Relaxed point defects in CsSnI3 (Pnma)

Each is one defect in a periodic cell, named by the atoms that it adds and removes. Nearby atoms may have rearranged, and its site needn't be the most stable one. Unless it was free, the lattice is the bulk crystal's, which may come from another functional.

One I vacancy (Cs12I35Sn12, charge +1), loosely relaxed in r2SCAN+rVV10:
59
Lattice="10.391 0 0 0 14.1342 0 0 0 17.71" pbc="T T T"
I 1.709 1.18 0.007
I 8.627 3.556 0.003
I 8.628 8.252 0.028
I 8.627 12.938 0.009
Sn 6.791 1.178 1.097
Sn 6.78 5.902 1.105
Sn 6.774 10.587 1.106
I 4.827 8.238 2.102
I 4.832 3.487 2.162
I 4.821 13.013 2.164
Cs 0.83 3.579 2.932
Cs 0.829 12.911 2.93
Cs 0.928 8.243 2.998
I 8.297 1.179 3.695
I 8.281 5.931 3.695
I 8.281 10.554 3.698
I 3.082 5.81 5.149
I 3.079 10.671 5.148
Cs 6.183 3.561 5.836
Cs 6.052 8.244 5.828
Cs 6.181 12.923 5.839
I 10.095 3.509 6.775
I 10.078 8.23 6.757
I 10.086 12.984 6.773
Sn 1.635 5.907 7.753
Sn 1.626 10.572 7.751
Sn 1.552 1.175 7.974
I 6.932 1.179 8.844
I 3.489 3.491 8.829
I 3.492 8.25 8.831
I 3.48 12.997 8.826
I 6.879 5.874 8.878
I 6.88 10.604 8.874
Sn 8.715 3.62 9.906
Sn 8.713 12.867 9.907
Sn 8.785 8.244 9.974
I 0.466 1.171 10.707
I 0.32 5.915 10.929
I 0.324 10.578 10.931
Cs 4.367 1.178 11.883
Cs 4.304 5.878 11.877
Cs 4.304 10.613 11.881
I 7.363 3.526 12.547
I 7.365 12.969 12.55
I 7.313 8.244 12.554
I 2.114 3.511 14.007
I 2.12 8.244 14
I 2.11 12.979 14.006
Cs 9.509 5.902 14.721
Cs 9.51 10.593 14.719
Cs 9.505 1.18 14.765
I 5.541 1.171 15.644
I 5.536 5.89 15.625
I 5.533 10.618 15.618
Sn 3.575 3.536 16.619
Sn 3.581 8.247 16.598
Sn 3.568 12.953 16.621
I 1.709 5.898 17.672
I 1.707 10.587 17.681

One I vacancy (Cs12I35Sn12, charge -1), relaxed in r2SCAN+rVV10:
59
Lattice="10.391 0 0 0 14.1342 0 0 0 17.71" pbc="T T T"
I 1.729 1.189 0.004
I 8.698 3.54 0.01
I 8.696 12.953 0.022
Sn 6.821 1.182 1.111
Sn 6.832 5.901 1.077
Sn 6.829 10.593 1.074
I 4.865 12.937 2.046
I 4.867 3.56 2.052
I 4.857 8.24 2.061
Cs 0.894 8.249 3.01
Cs 0.927 12.977 3.049
Cs 0.93 3.512 3.058
I 8.23 1.183 3.727
I 8.274 5.888 3.693
I 8.267 10.609 3.691
I 3.065 1.174 5.215
I 3.032 5.911 5.161
I 3.036 10.597 5.164
Cs 5.999 3.593 5.898
Cs 6.022 8.248 5.853
Cs 6.005 12.903 5.906
I 9.973 3.458 6.796
I 10.012 8.253 6.753
I 9.972 13.038 6.785
Sn 1.547 5.892 7.873
Sn 1.549 10.6 7.87
Sn 1.336 1.178 7.994
I 6.839 1.178 8.834
I 6.88 6.01 8.828
I 6.874 10.476 8.83
I 3.411 3.535 8.898
I 3.373 8.253 8.865
I 3.404 12.971 8.915
Sn 8.667 8.244 9.848
Sn 9.025 2.976 9.896
Sn 9.017 13.484 9.888
I 0.386 5.777 10.874
I 0.391 10.701 10.879
Cs 4.392 5.852 11.821
Cs 4.39 10.641 11.824
Cs 4.383 1.178 11.857
I 7.448 3.379 12.536
I 7.445 13.074 12.529
I 7.318 8.243 12.574
I 2.128 3.484 13.959
I 2.153 8.25 13.962
I 2.128 13 13.958
Cs 9.516 5.869 14.618
Cs 9.516 10.623 14.622
Cs 9.535 1.167 14.738
I 5.541 1.168 15.639
I 5.546 5.865 15.6
I 5.541 10.645 15.604
Sn 3.588 3.524 16.594
Sn 3.576 8.247 16.573
Sn 3.578 12.968 16.598
I 1.722 5.893 17.666
I 8.697 8.25 17.677
I 1.713 10.59 17.68

One Cs vacancy (Cs11I36Sn12, charge -1), relaxed in r2SCAN+rVV10:
59
Lattice="10.391 0 0 0 14.1342 0 0 0 17.71" pbc="T T T"
I 1.697 1.186 0.028
I 8.673 3.55 0.001
I 1.712 5.905 0.007
I 8.652 8.253 0.005
I 1.704 10.572 0.019
I 8.672 12.947 0.006
Sn 6.792 1.183 1.064
Sn 6.796 5.879 1.081
Sn 6.793 10.616 1.079
I 4.876 3.526 2.115
I 4.864 8.241 2.095
I 4.876 12.972 2.109
Cs 0.892 3.539 3.013
Cs 0.88 8.242 3.014
Cs 0.894 12.954 3.006
I 8.274 1.18 3.69
I 8.266 5.893 3.688
I 8.26 10.597 3.686
I 3.091 1.178 5.143
I 3.09 5.898 5.135
I 3.091 10.585 5.124
Cs 6.101 3.53 5.864
Cs 6.083 8.245 5.877
Cs 6.105 12.956 5.863
I 10.071 3.53 6.733
I 10.074 12.967 6.724
I 10.031 8.239 6.755
Sn 1.645 1.168 7.783
Sn 1.637 5.851 7.766
Sn 1.633 10.625 7.759
I 3.48 3.535 8.793
I 3.479 12.951 8.786
I 6.893 1.183 8.879
I 6.912 5.888 8.86
I 3.467 8.252 8.87
I 6.903 10.59 8.857
Sn 8.769 8.245 9.929
Sn 8.767 3.475 9.972
Sn 8.759 13.007 9.968
I 0.357 1.167 10.921
I 0.354 5.895 10.917
I 0.351 10.604 10.923
Cs 4.312 5.724 11.85
Cs 4.312 10.774 11.853
I 7.278 8.242 12.533
I 7.355 3.504 12.564
I 7.363 12.987 12.569
I 2.086 3.495 14.035
I 2.167 8.252 13.981
I 2.079 12.999 14.041
Cs 9.487 1.183 14.712
Cs 9.504 5.915 14.685
Cs 9.506 10.576 14.685
I 5.507 1.165 15.64
I 5.53 5.89 15.615
I 5.517 10.625 15.615
Sn 3.554 3.508 16.582
Sn 3.57 8.245 16.608
Sn 3.543 12.978 16.588

One Sn vacancy (Cs12I36Sn11, charge -2), relaxed in r2SCAN+rVV10:
59
Lattice="10.391 0 0 0 14.1342 0 0 0 17.71" pbc="T T T"
I 1.723 1.181 0.007
I 8.703 3.505 0.002
I 1.714 5.865 0.023
I 1.701 10.612 0.02
I 8.703 12.991 -0.001
Sn 6.807 1.179 1.11
Sn 6.839 5.885 1.053
Sn 6.841 10.601 1.05
I 4.902 3.605 2.033
I 4.9 12.879 2.027
I 4.885 8.238 2.059
Cs 0.85 8.239 3.062
Cs 0.934 3.478 3.162
Cs 0.934 13.007 3.156
I 8.228 1.178 3.713
I 8.238 5.863 3.669
I 8.236 10.612 3.671
I 3.22 1.176 4.963
I 3.076 5.924 5.132
I 3.073 10.559 5.124
Cs 5.999 3.528 5.921
Cs 6.071 8.242 5.911
Cs 5.999 12.956 5.914
I 9.953 8.235 6.764
I 10.003 12.913 6.842
I 10.017 3.56 6.863
Sn 1.624 5.765 7.809
Sn 1.623 10.722 7.803
I 6.896 1.179 8.847
I 3.465 12.853 8.85
I 3.461 3.635 8.866
I 6.949 5.944 8.902
I 3.474 8.251 8.887
I 6.946 10.535 8.901
Sn 8.857 3.471 9.868
Sn 8.826 8.24 9.866
Sn 8.85 13.014 9.864
I 0.332 1.173 10.922
I 0.378 5.824 10.967
I 0.366 10.663 10.967
Cs 4.235 1.177 11.687
Cs 4.332 5.91 11.81
Cs 4.326 10.585 11.812
I 7.278 3.508 12.556
I 7.36 8.245 12.571
I 7.278 12.978 12.554
I 2.123 3.528 14.012
I 2.082 8.242 14.029
I 2.107 12.967 14.008
Cs 9.467 1.182 14.637
Cs 9.474 5.854 14.663
Cs 9.473 10.636 14.661
I 5.506 1.165 15.594
I 5.502 5.912 15.598
I 5.495 10.585 15.6
Sn 3.582 3.523 16.617
Sn 3.55 8.242 16.634
Sn 3.569 12.96 16.615
I 8.743 8.244 17.656

One interstitial I atom (Cs12I37Sn12, charge +1), loosely relaxed in r2SCAN+rVV10:
61
Lattice="10.391 0 0 0 14.1342 0 0 0 17.71" pbc="T T T"
I 0.012 2.314 0.007
I 1.75 5.914 0.036
I 8.569 8.139 0.067
I 2.338 0.641 0.369
Sn 6.873 10.584 1.104
Sn 6.785 1.081 1.185
Sn 6.497 6.134 1.299
I 4.868 3.399 2.157
I 4.992 12.97 2.207
I 4.745 8.441 2.294
Cs 0.844 8.24 3.036
Cs 0.799 12.809 3.137
Cs 0.975 3.642 3.299
I 8.307 1.2 3.729
I 8.147 5.883 3.691
I 8.233 10.519 3.726
I 3.069 1.087 5.157
I 3.142 5.945 5.198
I 3.09 10.587 5.195
Cs 6.054 3.475 5.9
Cs 6.115 12.953 5.936
Cs 6.1 8.238 5.957
I 10.024 3.504 6.815
I 10.054 8.223 6.756
I 10.046 12.865 6.798
Sn 1.63 1.117 7.774
Sn 1.63 5.86 7.791
Sn 1.64 10.554 7.795
I 3.476 3.477 8.847
I 3.502 12.932 8.838
I 6.971 1.153 8.91
I 6.97 5.799 8.904
I 3.506 8.159 8.859
I 6.947 10.532 8.866
Sn 8.816 8.179 9.946
Sn 8.799 12.866 9.938
Sn 8.831 3.483 9.983
I 0.41 1.055 10.925
I 0.423 5.876 10.94
I 0.365 10.545 10.967
Cs 4.398 1.138 11.836
Cs 4.337 5.774 11.815
Cs 4.351 10.472 11.752
I 7.343 8.135 12.543
I 7.269 12.779 12.517
I 7.386 3.479 12.609
I 2.124 3.396 14.017
I 2.205 8.192 14.02
I 2.296 12.837 14.031
Cs 9.458 0.909 14.451
Cs 9.628 5.906 14.606
Cs 9.582 10.499 14.693
I 5.707 10.322 15.447
I 5.421 5.757 15.521
I 5.585 1.148 15.603
Sn 3.941 12.623 16.424
Sn 3.632 3.546 16.555
Sn 3.576 8.191 16.64
I 8.083 3.959 17.38
I 1.8 10.532 17.663
I 8.731 12.778 17.708

One interstitial I atom (Cs12I37Sn12, charge -1), relaxed in r2SCAN+rVV10:
61
Lattice="10.391 0 0 0 14.1342 0 0 0 17.71" pbc="T T T"
I 1.709 1.01 0.037
I 1.701 6.072 0.048
Sn 7.151 1.299 0.995
Sn 7.161 5.753 0.984
Sn 6.551 10.591 1.187
I 3.461 10.576 1.784
I 5.061 3.535 1.997
I 5.213 7.587 2.181
I 5.202 13.587 2.194
Cs 1.102 3.532 2.903
Cs 0.801 8.311 3.018
Cs 0.829 12.89 3.007
I 8.533 1.284 3.715
I 8.529 5.772 3.716
I 8.156 10.604 3.745
I 3.068 1.162 5.189
I 3.065 5.908 5.186
I 3.123 10.608 5.436
Cs 6.135 3.533 5.733
Cs 6.139 8.163 5.841
Cs 6.142 13.038 5.85
I 10.095 3.531 6.779
I 10.081 8.284 6.799
I 10.085 12.929 6.797
Sn 1.618 1.187 7.782
Sn 1.614 5.892 7.778
Sn 1.648 10.608 7.937
I 6.916 1.231 8.819
I 3.505 3.545 8.805
I 6.918 5.837 8.819
I 6.878 10.595 8.833
I 3.499 8.205 8.931
I 3.503 13.004 8.936
Sn 8.727 8.23 9.902
Sn 8.724 12.972 9.899
Sn 8.798 3.536 9.956
I 0.312 1.15 10.952
I 0.316 5.916 10.953
I 0.215 10.606 11.046
Cs 4.278 1.324 11.87
Cs 4.277 5.754 11.875
Cs 4.225 10.599 11.882
I 7.154 8.124 12.449
I 7.148 13.08 12.443
I 7.37 3.536 12.576
I 2.233 8.114 13.956
I 2.247 13.097 13.953
I 2.056 3.535 14.064
Cs 9.049 10.604 14.409
Cs 9.519 1.045 14.692
Cs 9.517 6.014 14.696
I 5.484 10.611 15.561
I 5.49 1.246 15.728
I 5.492 5.831 15.731
Sn 3.588 3.539 16.668
Sn 3.418 8.432 16.726
Sn 3.426 12.791 16.721
I 1.203 10.611 16.841
I 9.164 3.517 17.433
I 8.574 8.378 17.656
I 8.58 12.825 17.678

One interstitial Cs atom (Cs13I36Sn12, charge +1), relaxed in r2SCAN+rVV10:
61
Lattice="10.391 0 0 0 14.1342 0 0 0 17.71" pbc="T T T"
I 1.855 10.802 0.136
I 1.855 0.96 0.157
I 1.359 5.9 0.187
Sn 6.602 1.433 0.973
Sn 6.609 10.331 0.979
Sn 6.984 5.876 1.071
Cs 9.531 12.923 1.411
I 4.923 3.696 2.127
I 4.921 8.094 2.118
I 5.098 12.946 2.189
Cs 1.017 3.476 3.135
Cs 1.016 8.302 3.145
I 8.252 1.332 3.642
I 8.444 5.882 3.643
I 8.234 10.413 3.662
Cs 1.786 12.963 3.702
I 3.236 5.886 5.225
I 3.467 1.43 5.397
I 3.464 10.353 5.391
Cs 6.345 12.952 5.919
Cs 6.358 3.665 5.99
Cs 6.344 8.096 6
I 10.214 3.523 6.833
I 10.205 8.251 6.836
I 10.242 12.954 6.825
Sn 1.758 5.89 7.833
Sn 1.813 1.224 7.922
Sn 1.81 10.554 7.919
I 7.028 1.183 8.903
I 7.021 10.586 8.908
I 3.643 12.957 8.91
I 3.622 3.577 8.979
I 7.024 5.882 9.012
I 3.617 8.207 8.975
Sn 8.897 3.532 9.998
Sn 8.89 8.242 10.002
Sn 8.839 12.952 9.961
I 0.48 1.155 10.977
I 0.434 5.897 10.987
I 0.467 10.616 10.981
Cs 4.372 1.207 11.899
Cs 4.369 10.573 11.901
Cs 4.382 5.889 11.954
I 7.344 12.955 12.527
I 7.388 3.527 12.577
I 7.384 8.25 12.585
I 2.029 3.625 14.024
I 2.032 8.154 14.03
I 2.282 12.959 14.119
Cs 9.62 1.196 14.597
Cs 9.607 10.588 14.608
Cs 9.412 5.889 14.728
I 5.339 1.7 15.638
I 5.351 10.105 15.639
I 5.35 5.884 15.753
I 7.459 12.982 16.485
Sn 3.833 12.961 16.647
Sn 3.32 3.686 16.679
Sn 3.331 8.097 16.675
I 8.734 3.401 17.676
I 8.727 8.363 17.682

One interstitial Sn atom (Cs12I36Sn13, charge +2), relaxed in r2SCAN+rVV10:
61
Lattice="10.391 0 0 0 14.1342 0 0 0 17.71" pbc="T T T"
I 2.146 10.603 0.504
Sn 6.983 10.607 0.53
Sn 7.036 1.331 1.084
Sn 7.035 5.716 1.076
I 5.084 3.523 2.03
I 4.798 7.567 2.187
I 4.757 13.628 2.187
Sn 4.627 10.599 2.494
Cs 1.035 3.533 3.028
Cs 0.739 8.215 3.164
Cs 0.743 12.993 3.167
I 7.87 10.608 3.607
I 8.33 1.282 3.728
I 8.334 5.773 3.715
I 3.126 10.602 5.13
I 3.039 1.197 5.241
I 3.041 5.877 5.235
Cs 6.055 3.536 5.938
Cs 6.114 8.137 5.977
Cs 6.105 13.063 5.984
I 10.016 3.538 6.787
I 10.003 8.278 6.807
I 10.002 12.935 6.813
Sn 1.559 1.217 7.828
Sn 1.561 5.861 7.823
Sn 1.54 10.608 7.957
I 6.888 1.208 8.944
I 3.438 3.541 8.88
I 6.891 5.858 8.939
I 3.442 8.265 8.863
I 6.908 10.6 8.885
I 3.442 12.946 8.87
Sn 8.717 8.188 9.946
Sn 8.711 13.016 9.949
Sn 8.797 3.535 10.016
I 0.408 10.602 10.851
I 0.333 1.161 11.012
I 0.337 5.909 11.009
Cs 4.279 1.184 11.847
Cs 4.28 5.892 11.841
Cs 4.334 10.603 11.807
I 7.304 3.536 12.599
I 7.289 8.225 12.571
I 7.285 12.973 12.574
I 2.092 3.538 14.02
I 2.196 8.28 14.092
I 2.19 12.928 14.091
Cs 9.561 10.597 14.496
Cs 9.501 1.146 14.629
Cs 9.505 5.916 14.635
I 5.681 10.604 15.479
I 5.515 1.323 15.632
I 5.516 5.755 15.625
Sn 3.472 3.546 16.6
Sn 3.703 8.061 16.608
Sn 3.69 13.158 16.614
I 8.77 8.423 17.642
I 8.805 12.769 17.639
I 1.657 1.057 17.664
I 8.956 3.515 17.66
I 1.655 6.028 17.663

Cs in place of one Sn atom (Cs13I36Sn11, charge -1), relaxed in r2SCAN+rVV10:
60
Lattice="10.391 0 0 0 14.1342 0 0 0 17.71" pbc="T T T"
I 1.76 1.177 0.016
I 8.696 3.473 0.024
I 1.72 5.857 0.005
I 1.709 10.616 0.001
I 8.693 13.02 0.016
Sn 6.853 5.931 1.018
Sn 6.857 10.554 1.008
Sn 6.799 1.177 1.127
I 4.922 3.69 2.004
I 4.88 8.246 2.043
I 4.923 12.789 1.994
Cs 0.879 8.241 3.021
Cs 0.898 12.934 3.048
Cs 0.898 3.549 3.056
I 8.238 5.935 3.635
I 8.237 10.55 3.627
I 8.266 1.176 3.733
I 3.371 1.172 4.629
I 3.069 5.935 5.164
I 3.072 10.549 5.158
Cs 6.022 3.579 5.865
Cs 6.093 8.244 5.893
Cs 6.03 12.903 5.852
I 9.806 3.975 6.747
I 9.809 12.507 6.721
I 10.016 8.239 6.787
Cs 1.456 1.173 7.608
Sn 1.633 5.924 7.827
Sn 1.636 10.567 7.821
I 6.915 1.172 8.804
I 3.509 8.247 8.926
I 3.618 12.696 8.929
I 3.601 3.786 8.954
I 6.926 6.012 8.99
I 6.93 10.475 8.984
Sn 8.751 3.561 9.945
Sn 8.753 12.931 9.944
Sn 8.846 8.245 9.978
I 0.37 5.784 10.996
I 0.37 10.707 11
I 0.227 1.184 11.091
Cs 4.251 1.175 11.75
Cs 4.32 5.955 11.925
Cs 4.316 10.534 11.922
I 7.257 3.525 12.568
I 7.398 8.248 12.624
I 7.259 12.966 12.56
I 2.131 3.509 14.013
I 2.04 8.235 14.038
I 2.123 12.983 14.008
Cs 9.477 1.181 14.713
Cs 9.498 5.819 14.709
Cs 9.498 10.666 14.708
I 5.546 1.165 15.615
I 5.509 5.918 15.597
I 5.502 10.567 15.59
Sn 3.6 3.526 16.617
Sn 3.545 8.24 16.63
Sn 3.588 12.954 16.612
I 8.797 8.234 17.62

Sn in place of one Cs atom (Cs11I36Sn13, charge +3), relaxed in r2SCAN+rVV10:
60
Lattice="10.391 0 0 0 14.1342 0 0 0 17.71" pbc="T T T"
I 8.61 3.514 0.044
Sn 6.825 1.129 1.077
Sn 6.869 5.959 1.1
Sn 6.915 10.637 1.121
I 4.653 3.515 1.762
I 4.943 8.412 2.064
I 4.926 12.807 2.071
Cs 0.931 8.215 3.025
Cs 0.816 3.51 3.096
Cs 0.923 13.014 3.052
I 8.163 1.196 3.709
I 8.231 5.9 3.715
I 8.359 10.613 3.699
I 3.116 1.186 5.222
I 3.125 5.908 5.163
I 3.053 10.599 5.206
Cs 6.062 12.869 5.821
Cs 6.072 3.599 5.85
Cs 6.131 8.302 5.856
I 10.127 3.614 6.88
I 10.199 8.224 6.905
I 10.071 12.926 6.93
Sn 1.756 5.965 7.793
Sn 1.712 10.547 7.828
Sn 1.691 1.188 7.856
I 7.082 1.144 8.674
I 6.976 5.946 8.877
I 3.598 8.287 8.874
I 7.01 10.602 8.935
I 3.651 3.391 9.018
I 3.626 13.098 9.019
Sn 8.916 3.641 9.89
Sn 8.94 12.861 9.962
Sn 8.749 8.228 10.067
Sn 5.16 1.189 10.923
I 0.374 1.264 10.979
I 0.367 5.823 11.041
I 0.344 10.627 11.052
Cs 4.253 5.917 11.866
Cs 4.255 10.604 11.913
I 7.029 3.357 12.329
I 7.016 13.196 12.432
I 7.259 8.189 12.655
I 2.1 13.015 13.994
I 2.249 3.424 14.071
I 2.045 8.22 14.055
Cs 9.425 1.238 14.628
Cs 9.444 5.743 14.67
Cs 9.418 10.651 14.724
I 5.452 10.582 15.612
I 5.399 1.405 15.67
I 5.418 5.586 15.675
Sn 3.501 12.881 16.543
Sn 3.543 3.482 16.622
Sn 3.525 8.322 16.597
I 1.742 1.369 17.633
I 1.77 5.614 17.613
I 8.778 8.067 17.682
I 1.668 10.581 17.688
I 8.781 13.157 17.701

Sn in place of one Cs atom (Cs11I36Sn13, charge +1), relaxed in r2SCAN+rVV10:
60
Lattice="10.391 0 0 0 14.1342 0 0 0 17.71" pbc="T T T"
Sn 6.868 5.925 1.082
Sn 6.866 10.567 1.077
Sn 6.862 1.183 1.161
I 4.879 8.24 2.043
I 4.862 12.911 2.048
I 4.866 3.586 2.063
Cs 0.895 3.519 3.005
Cs 0.892 8.241 3
Cs 0.894 12.97 3.004
I 8.253 1.178 3.724
I 8.274 5.869 3.695
I 8.274 10.613 3.692
I 3.042 1.175 5.163
I 3.023 5.88 5.155
I 3.021 10.601 5.155
Cs 6.058 8.242 5.828
Cs 6.015 12.928 5.848
Cs 6.016 3.553 5.85
I 10.024 8.232 6.787
I 9.975 3.513 6.866
I 9.964 12.986 6.858
Sn 1.672 1.178 7.836
Sn 1.607 5.862 7.791
Sn 1.6 10.624 7.79
I 6.807 1.173 8.84
I 3.436 8.252 8.807
I 3.46 3.516 8.894
I 6.888 5.909 8.852
I 6.889 10.573 8.852
I 3.452 12.968 8.884
Sn 8.687 3.475 9.838
Sn 8.69 13.012 9.832
Sn 8.772 8.24 9.932
I 0.255 1.18 10.9
I 0.266 10.681 10.948
I 0.266 5.798 10.952
Cs 4.278 5.935 11.784
Cs 4.284 10.559 11.786
I 7.3 8.25 12.548
I 7.064 3.391 12.561
I 7.061 13.11 12.553
Sn 4.752 1.18 12.792
I 2.446 13.162 13.847
I 2.444 3.341 13.854
I 2.068 8.255 13.987
Cs 9.459 5.815 14.639
Cs 9.466 10.687 14.632
Cs 9.639 1.182 14.664
I 5.684 1.174 15.6
I 5.516 5.986 15.597
I 5.518 10.533 15.592
Sn 3.559 8.253 16.563
Sn 3.638 3.617 16.674
Sn 3.632 12.881 16.67
I 1.818 1.18 17.65
I 1.692 5.783 17.588
I 1.691 10.708 17.597
I 8.691 3.485 17.69
I 8.758 8.251 17.679
I 8.688 13.012 17.7
